Relaxed crystal structures

Y2VO5 (C2/c), relaxed in HSE06:
{"group": "C2/c", "cell": {"a": 15.037, "b": 6.853, "c": 10.298, "beta": 121.8}, "sites": [["Y", "8f", 0.0325, 0.2381, 0.4575], ["Y", "8f", 0.1354, 0.1359, 0.8352], ["V", "8f", 0.1854, 0.4037, 0.3073], ["O", "8f", 0.0188, 0.1025, 0.9006], ["O", "8f", 0.0805, 0.5062, 0.1414], ["O", "8f", 0.1126, 0.1949, 0.3119], ["O", "8f", 0.1933, 0.1571, 0.6685], ["O", "8f", 0.2065, 0.4266, 0.9512]]}

Gd3FeO6 (Cmc21), relaxed in HSE06:
{"group": "Cmc2_1", "cell": {"a": 8.982, "b": 11.278, "c": 5.498}, "sites": [["Gd", "4a", 0, 0.1029, 0], ["Gd", "8b", 0.1932, 0.3941, 0.0443], ["Fe", "4a", 0, 0.3076, 0.5769], ["O", "4a", 0, 0.2848, 0.2383], ["O", "4a", 0, 0.459, 0.7234], ["O", "8b", 0.1564, 0.2369, 0.7525], ["O", "8b", 0.1603, 0.0149, 0.2732]]}

YbCrO3 (Pnma), relaxed in HSE06:
{"group": "Pnma", "cell": {"a": 5.488, "b": 7.491, "c": 5.192}, "sites": [["Yb", "4c", 0.0687, 0.25, 0.4792], ["Cr", "4a", 0, 0, 0], ["O", "4c", 0.459, 0.25, 0.6138], ["O", "8d", 0.1978, 0.5586, 0.693]]}

GdInO3 (P63cm), relaxed in HSE06:
{"group": "P6_3cm", "cell": {"a": 6.358, "c": 12.323}, "sites": [["Gd", "2a", 0, 0, 0], ["Gd", "4b", "1/3", "2/3", 0.0357], ["In", "6c", 0.3336, 0, 0.2705], ["O", "2a", 0, 0, 0.2991], ["O", "4b", "1/3", "2/3", 0.2458], ["O", "6c", 0.3075, 0, 0.1009], ["O", "6c", 0.36, 0, 0.4387]]}

CuV2O6 (P-1), relaxed in HSE06:
{"group": "P-1", "cell": {"a": 3.596, "b": 5.067, "c": 6.792, "alpha": 81.11, "beta": 86.03, "gamma": 75.41}, "sites": [["Cu", "1a", 0, 0, 0], ["V", "2i", 0.2216, 0.5194, 0.6839], ["O", "2i", 0.103, 0.8125, 0.7708], ["O", "2i", 0.28, 0.2642, 0.8695], ["O", "2i", 0.2625, 0.5029, 0.3944]]}

Fe2Al4O9 (P-3c1), relaxed in HSE06:
{"group": "P-3c1", "cell": {"a": 4.862, "c": 13.219}, "sites": [["Al", "4d", "1/3", "2/3", 0.0176], ["Al", "4d", "1/3", "2/3", 0.3143], ["Fe", "4c", 0, 0, 0.1443], ["O", "6f", 0.3203, 0, 0.25], ["O", "12g", 0.0276, 0.3752, 0.9185]]}

LuCrO3 (Pnma), relaxed in HSE06:
{"group": "Pnma", "cell": {"a": 5.488, "b": 7.481, "c": 5.173}, "sites": [["Lu", "4c", 0.0699, 0.25, 0.4797], ["Cr", "4a", 0, 0, 0], ["O", "4c", 0.4578, 0.25, 0.6155], ["O", "8d", 0.1963, 0.5586, 0.6911]]}
